Relaxed surfaces of CuNi2Te2 (Pmm2)

Miller indices refer to the conventional cell with roughly a = 3.8 Å, b = 3.9 Å, c = 6.1 Å. A slab's termination, or an adsorbate's site, needn't be the most stable one. Unless it was free, the lattice is the bulk crystal's, which may come from another functional.

A (010) slab (8 Cu, 16 Ni and 16 Te atoms), relaxed in r2SCAN+rVV10:
40
Lattice="3.8519 0 0 0 11.8405 0 0 0 29.5222" pbc="T T F"
Te 1.926 1.434 6.987
Te 0 4.671 8.211
Cu 0 1.553 8.712
Ni 1.926 3.165 8.833
Te 0 10.179 8.919
Ni 1.926 0.005 9.042
Ni 1.926 5.564 9.421
Ni 1.926 10.055 10.725
Cu 0 0.016 10.921
Cu 0 5.85 10.94
Te 1.926 7.549 10.875
Te 1.926 1.706 11.007
Ni 1.926 4.109 11.26
Te 0 10.018 12.797
Ni 1.926 11.767 12.804
Te 0 4.121 12.927
Ni 1.926 5.958 12.853
Cu 0 0.014 14.679
Te 1.926 1.631 14.742
Ni 1.926 4.176 14.755
Cu 0 5.934 14.843
Te 1.926 7.551 14.78
Ni 1.926 10.096 14.767
Te 0 10.041 16.595
Ni 1.926 0.038 16.669
Te 0 4.098 16.726
Ni 1.926 5.847 16.718
Ni 1.926 10.029 18.262
Te 1.926 7.626 18.515
Te 1.926 1.628 18.647
Cu 0 5.936 18.602
Cu 0 11.77 18.582
Ni 1.926 4.135 18.797
Ni 1.926 11.484 20.101
Ni 1.926 5.925 20.481
Te 0 4.259 20.603
Ni 1.926 9.085 20.689
Cu 0 7.473 20.81
Te 0 10.592 21.311
Te 1.926 7.354 22.535

A (010) slab (4 Cu, 8 Ni and 8 Te atoms), relaxed in r2SCAN+rVV10 with the first 10 atoms held:
20
Lattice="3.8519 0 0 0 5.9203 0 0 0 27.6144" pbc="T T F"
Ni 1.926 0.008 10.946
Te 0 4.137 10.946
Cu 0 0.044 12.853
Te 1.926 1.671 12.853
Ni 1.926 4.205 12.853
Ni 1.926 0.008 14.761
Te 0 4.137 14.761
Cu 0 0.044 16.669
Te 1.926 1.671 16.669
Ni 1.926 4.205 16.669
Te 0 4.292 6.983
Ni 1.926 5.774 7.353
Cu 0 0.024 9.029
Te 1.926 1.67 9.032
Ni 1.926 4.118 9.127
Te 0 4.073 18.543
Ni 1.926 0.083 18.585
Cu 0 0.165 20.149
Ni 1.926 4.074 20.077
Te 1.926 1.658 20.72

A (110) slab (12 Cu, 24 Ni and 24 Te atoms), relaxed in r2SCAN+rVV10 with the first 24 atoms held:
60
Lattice="8.0278 0 0 0.7043 7.9968 0 0 0 30.5246" pbc="T T F"
Cu 7.961 0.008 12.552
Ni 6.156 2.032 12.552
Cu 4.299 4.007 12.552
Ni 2.495 6.03 12.552
Te 2.187 0.252 13.907
Ni 0.306 2.205 13.907
Te 2.175 3.917 13.907
Te 6.553 4.251 13.907
Ni 4.672 6.204 13.907
Te 6.541 7.915 13.907
Ni 7.97 0.052 15.262
Cu 6.113 2.027 15.262
Ni 4.308 4.05 15.262
Cu 2.451 6.025 15.262
Ni 2.119 0.225 16.618
Te 3.989 1.937 16.618
Te 0.339 2.27 16.618
Ni 6.485 4.223 16.618
Te 8.355 5.935 16.618
Te 4.705 6.269 16.618
Cu 7.926 0.046 17.973
Ni 6.122 2.07 17.973
Cu 4.264 4.045 17.973
Ni 2.46 6.068 17.973
Te 6.652 4.028 8.043
Te 6.771 7.942 8.063
Te 2.393 4.096 8.175
Cu 0.648 6.158 8.267
Te 1.873 0.22 8.435
Ni 0.558 2.421 8.776
Ni 6.472 5.969 9.53
Cu 6.177 2.056 9.604
Ni 4.574 4.119 9.671
Ni 2.542 6.026 9.806
Ni 7.847 0.155 9.86
Cu 2.386 3.86 10.88
Ni 2.182 0.223 10.954
Te 4.131 1.879 11.064
Ni 6.545 4.174 11.23
Te 8.425 5.916 11.158
Te 4.638 6.296 11.161
Te 0.335 2.265 11.297
Te 6.508 4.32 19.201
Te 2.124 0.249 19.272
Te 2.071 3.932 19.261
Te 5.853 0.012 19.437
Ni 4.706 6.239 19.471
Ni 8.127 2.333 19.803
Cu 5.704 2.239 20.678
Ni 8.702 7.948 20.695
Ni 4.117 4.176 20.755
Cu 2.511 6.112 20.801
Ni 3.964 0.272 21.048
Cu 1.78 1.155 21.697
Ni 1.516 3.787 21.697
Ni 6.753 4.432 21.66
Te 4.889 6.068 22.187
Te 7.695 2.178 22.437
Te 8.507 6.053 22.359
Te 3.782 2.381 22.46

A (001) slab (3 Cu, 6 Ni and 6 Te atoms), relaxed in r2SCAN+rVV10 with the first 5 atoms held:
15
Lattice="3.8155 0 0 0 3.8519 0 0 0 29.5547" pbc="T T F"
Te 0 1.926 13.05
Cu 0 0 14.677
Ni 1.908 1.926 14.713
Ni 0 1.926 16.436
Te 1.908 0 16.504
Te 0 1.926 7.116
Cu 0 0 8.751
Ni 1.908 1.926 8.804
Ni 0 1.926 10.492
Te 1.908 0 10.616
Te 0 1.926 18.983
Cu 0 0 20.6
Ni 1.908 1.926 20.622
Ni 0 1.926 22.171
Te 1.908 0 22.551

A (012) slab (6 Cu, 12 Ni and 12 Te atoms), relaxed in r2SCAN+rVV10 with the first 10 atoms held:
30
Lattice="3.8519 0 0 0 9.6583 0 0 0 27.5139" pbc="T T F"
Te 1.926 3.424 11.808
Ni 1.926 0.898 11.952
Ni 1.926 7.993 12.144
Cu 0 2.427 13.093
Te 0 9.458 13.367
Te 1.926 6.439 14.146
Ni 1.926 3.913 14.291
Ni 1.926 1.349 14.483
Cu 0 5.442 15.432
Te 0 2.815 15.706
Te 1.926 7.134 7.089
Te 0 3.283 7.707
Ni 1.926 4.799 7.828
Cu 0 6.158 8.504
Ni 1.926 2.878 9.276
Te 1.926 0.425 9.432
Ni 1.926 7.575 9.596
Ni 1.926 5.2 10.121
Cu 0 9.1 10.747
Te 0 6.492 11.125
Te 1.926 9.402 16.373
Ni 1.926 6.883 16.602
Ni 1.926 4.318 16.873
Cu 0 8.523 17.693
Te 0 5.861 18.14
Cu 0 1.483 18.21
Ni 1.926 0.226 18.902
Te 1.926 2.872 19.028
Ni 1.926 7.494 19.01
Te 0 8.796 20.299
